Relaxed structures: CsCuF6

Biaxial strain was applied to CsCuF6 in the (10-10) plane. Positive strain is tensile. The atoms and the rest of the lattice relaxed, so that the only stress is the imposed one.

CsCuF6 (R-3), relaxed in PBEsol (VASP):
{"group": "R-3", "cell": {"a": 7.594, "c": 7.757}, "sites": [["Cs", "3a", 0, 0, 0], ["Cu", "3b", 0, 0, 0.5], ["F", "18f", 0.0561, 0.2123, 0.6336]]}

CsCuF6 (R-3), +0.5% biaxial strain in the (10-10) plane, relaxed in HSE06 (our DFT code):
{"group": "P-1", "cell": {"a": 5.283, "b": 5.29, "c": 5.291, "alpha": 97.35, "beta": 96.47, "gamma": 96.44}, "sites": [["Cs", "1a", 0, 0, 0], ["Cu", "1h", 0.5, 0.5, 0.5], ["F", "2i", 0.2356, 0.5785, 0.3086], ["F", "2i", 0.3052, 0.2375, 0.5763], ["F", "2i", 0.4252, 0.6963, 0.7667]]}

CsCuF6 (R-3), +0.5% biaxial strain in the (10-10) plane, relaxed in PBEsol (VASP):
{"group": "P-1", "cell": {"a": 5.089, "b": 5.106, "c": 5.106, "alpha": 96.75, "beta": 96.16, "gamma": 96.14}, "sites": [["Cs", "1a", 0, 0, 0], ["Cu", "1h", 0.5, 0.5, 0.5], ["F", "2i", 0.2113, 0.3122, 0.5806], ["F", "2i", 0.3094, 0.5785, 0.2129], ["F", "2i", 0.4215, 0.7897, 0.6907]]}

CsCuF6 (R-3), +0.5% biaxial strain in the (10-10) plane, relaxed in r2SCAN (our DFT code):
{"group": "P-1", "cell": {"a": 5.115, "b": 5.13, "c": 5.131, "alpha": 96.65, "beta": 96.11, "gamma": 96.08}, "sites": [["Cs", "1a", 0, 0, 0], ["Cu", "1h", 0.5, 0.5, 0.5], ["F", "2i", 0.2104, 0.3233, 0.5779], ["F", "2i", 0.3208, 0.576, 0.2116], ["F", "2i", 0.4239, 0.7905, 0.6792]]}

CsCuF6 (R-3), +1% biaxial strain in the (10-10) plane, relaxed in HSE06 (our DFT code):
{"group": "P-1", "cell": {"a": 5.289, "b": 5.305, "c": 5.306, "alpha": 97.64, "beta": 96.14, "gamma": 96.13}, "sites": [["Cs", "1a", 0, 0, 0], ["Cu", "1h", 0.5, 0.5, 0.5], ["F", "2i", 0.2362, 0.5802, 0.3115], ["F", "2i", 0.3053, 0.2394, 0.5763], ["F", "2i", 0.426, 0.6965, 0.7677]]}

CsCuF6 (R-3), +1% biaxial strain in the (10-10) plane, relaxed in PBEsol (VASP):
{"group": "P-1", "cell": {"a": 5.088, "b": 5.121, "c": 5.123, "alpha": 97.0, "beta": 95.84, "gamma": 95.8}, "sites": [["Cs", "1a", 0, 0, 0], ["Cu", "1h", 0.5, 0.5, 0.5], ["F", "2i", 0.2122, 0.3144, 0.5826], ["F", "2i", 0.3087, 0.5782, 0.2152], ["F", "2i", 0.4218, 0.7899, 0.6913]]}

CsCuF6 (R-3), +1% biaxial strain in the (10-10) plane, relaxed in r2SCAN (our DFT code):
{"group": "P-1", "cell": {"a": 5.111, "b": 5.117, "c": 5.165, "alpha": 95.37, "beta": 95.25, "gamma": 97.7}, "sites": [["Cs", "1a", 0, 0, 0], ["Cu", "1h", 0.5, 0.5, 0.5], ["F", "2i", 0.2024, 0.3152, 0.5668], ["F", "2i", 0.3335, 0.5876, 0.2141], ["F", "2i", 0.4225, 0.7833, 0.681]]}

CsCuF6 (R-3), +1.5% biaxial strain in the (10-10) plane, relaxed in PBEsol (VASP):
{"group": "P-1", "cell": {"a": 5.107, "b": 5.12, "c": 5.126, "alpha": 97.61, "beta": 95.34, "gamma": 95.21}, "sites": [["Cs", "1a", 0, 0, 0], ["Cu", "1h", 0.5, 0.5, 0.5], ["F", "2i", 0.2148, 0.3204, 0.5896], ["F", "2i", 0.3058, 0.5794, 0.2203], ["F", "2i", 0.4274, 0.7934, 0.6951]]}

CsCuF6 (R-3), +1.5% biaxial strain in the (10-10) plane, relaxed in r2SCAN (our DFT code):
{"group": "P-1", "cell": {"a": 5.136, "b": 5.142, "c": 5.148, "alpha": 95.17, "beta": 95.05, "gamma": 97.71}, "sites": [["Cs", "1a", 0, 0, 0], ["Cu", "1h", 0.5, 0.5, 0.5], ["F", "2i", 0.2034, 0.3168, 0.568], ["F", "2i", 0.335, 0.5873, 0.213], ["F", "2i", 0.4229, 0.7823, 0.6803]]}

CsCuF6 (R-3), +1.5% biaxial strain in the (10-10) plane, other dimensions held, relaxed in HSE06 (our DFT code):
{"group": "P-1", "cell": {"a": 5.302, "b": 5.346, "c": 5.346, "alpha": 97.28, "beta": 96.38, "gamma": 96.38}, "sites": [["Cs", "1a", 0, 0, 0], ["Cu", "1h", 0.5, 0.5, 0.5], ["F", "2i", 0.238, 0.577, 0.3077], ["F", "2i", 0.3048, 0.2412, 0.5762], ["F", "2i", 0.4233, 0.696, 0.762]]}

CsCuF6 (R-3), +1.5% biaxial strain in the (10-10) plane, other dimensions held, relaxed in PBEsol (VASP):
{"group": "P-1", "cell": {"a": 5.111, "b": 5.153, "c": 5.153, "alpha": 96.84, "beta": 95.94, "gamma": 95.94}, "sites": [["Cs", "1a", 0, 0, 0], ["Cu", "1h", 0.5, 0.5, 0.5], ["F", "2i", 0.2157, 0.583, 0.3117], ["F", "2i", 0.306, 0.2194, 0.5785], ["F", "2i", 0.4222, 0.6933, 0.7857]]}

CsCuF6 (R-3), +1.5% biaxial strain in the (10-10) plane, other dimensions held, relaxed in r2SCAN (our DFT code):
{"group": "P-1", "cell": {"a": 5.134, "b": 5.177, "c": 5.177, "alpha": 96.76, "beta": 95.86, "gamma": 95.86}, "sites": [["Cs", "1a", 0, 0, 0], ["Cu", "1h", 0.5, 0.5, 0.5], ["F", "2i", 0.2135, 0.5799, 0.3243], ["F", "2i", 0.3187, 0.2167, 0.5761], ["F", "2i", 0.4246, 0.6805, 0.7873]]}
